Relaxed structures: P42/mnm IrO2(110) on Fm-3m NaI(100)

2 cells of IrO2(110) on 2 of NaI(100), with [1-10] along [001]; the film is strained by +1.0% and +0.9% in the plane and −0.2% along its normal. The learned potential PET-MAD placed the film on the substrate, for up to three pairs of terminations. DFT then relaxed up to 6 Å on each side of the interface, with the rest of the substrate held and the rest of the film rigid, and the same atoms of each slab alone.

The interface (12 I, 16 Ir, 12 Na and 32 O atoms), relaxed in r2SCAN+rVV10:
72
Lattice="4.512 4.512 0 -4.512 4.512 0 0 0 43.2" pbc="T T F"
I -4.506 4.511 6.643
I 0.006 4.511 6.643
Na -2.249 2.256 6.816
Na -2.249 6.768 6.816
I -2.253 2.257 9.918
Na -4.5 4.517 9.852
Na 0.012 4.517 9.852
I -2.253 6.769 9.918
I 0 0 13.075
Na -2.256 2.256 13.075
Na 2.256 2.256 13.075
I 0 4.512 13.075
Na 0 0 16.266
I -2.256 2.256 16.266
I 2.256 2.256 16.266
Na 0 4.512 16.266
Na 2.333 2.34 19.418
Na 2.182 6.699 19.42
I 0.083 0.088 19.514
I -0.058 4.462 19.463
I 2.507 2.526 22.454
Na -0.373 4.161 22.669
Na 0.251 0.271 22.896
I 1.73 6.26 23.177
O -0.917 3.612 24.745
O 1.177 1.195 24.76
O 1.57 3.822 25.841
O -0.706 6.098 25.841
Ir 0.169 2.441 25.921
Ir -2.088 4.698 25.921
O 3.297 5.561 25.949
Ir 1.314 5.842 25.863
O 1.033 7.825 25.949
Ir 3.542 3.558 25.955
O 1.307 1.325 27.126
O -0.935 3.594 27.123
O 1.257 5.786 27.842
O 3.542 3.559 27.868
Ir 1.295 1.312 29.06
O -0.699 1.581 29.051
O 1.03 3.299 29.066
Ir -0.959 3.57 29.058
O -2.948 3.83 29.051
Ir 2.416 4.7 29.051
O -1.23 5.559 29.066
Ir 0.171 6.945 29.051
O 3.553 3.569 30.256
O 1.297 5.825 30.256
O 1.299 1.318 31.008
O -0.957 3.574 31.008
Ir 0.171 2.445 32.219
Ir 3.556 3.575 32.22
O 1.563 3.838 32.237
Ir -2.085 4.701 32.219
O 3.29 5.564 32.209
Ir 1.3 5.831 32.22
O -0.694 6.094 32.237
O 1.034 7.82 32.209
O 1.278 1.297 33.408
O -0.978 3.553 33.408
O 3.577 3.601 34.161
O 1.321 5.857 34.161
Ir 1.326 1.352 35.322
Ir -0.93 3.608 35.322
O 1.055 3.335 35.437
Ir 2.455 4.734 35.406
O -1.201 5.591 35.437
Ir 0.199 6.99 35.406
O -0.658 1.622 35.45
O -2.914 3.878 35.45
O 3.578 3.602 36.541
O 1.322 5.858 36.541

The strained slab of P42/mnm IrO2(110) alone (16 Ir and 32 O atoms), relaxed in r2SCAN+rVV10:
48
Lattice="4.512 4.512 0 -4.512 4.512 0 0 0 25.6" pbc="T T F"
O 1.302 1.32 6.899
O -0.953 3.576 6.898
O 1.569 3.842 8.037
O 3.291 5.563 8.037
O -0.686 6.098 8.037
O 1.034 7.819 8.037
Ir 0.174 2.448 8.052
Ir 3.558 3.575 8.133
Ir -2.082 4.703 8.052
Ir 1.302 5.831 8.133
O 1.299 1.316 9.271
O -0.957 3.572 9.271
O 3.548 3.564 10.036
O 1.292 5.82 10.036
Ir 1.293 1.311 11.214
O -0.697 1.577 11.214
O 1.026 3.3 11.216
Ir -0.963 3.567 11.214
O -2.952 3.833 11.214
Ir 2.422 4.693 11.227
O -1.23 5.556 11.217
Ir 0.166 6.949 11.227
O 3.547 3.562 12.425
O 1.291 5.818 12.425
O 1.294 1.312 13.176
O -0.962 3.568 13.176
Ir 0.165 2.439 14.387
Ir 3.55 3.569 14.388
O 1.557 3.831 14.406
Ir -2.091 4.695 14.387
O 3.284 5.558 14.378
Ir 1.294 5.825 14.388
O -0.699 6.087 14.406
O 1.028 7.814 14.378
O 1.273 1.29 15.576
O -0.983 3.546 15.576
O 3.571 3.595 16.329
O 1.315 5.851 16.329
Ir 1.321 1.346 17.49
Ir -0.935 3.602 17.49
O -0.664 1.615 17.618
O 1.049 3.328 17.606
O -2.92 3.871 17.618
Ir 2.45 4.728 17.574
O -1.206 5.584 17.606
Ir 0.194 6.984 17.574
O 3.573 3.595 18.709
O 1.317 5.851 18.709
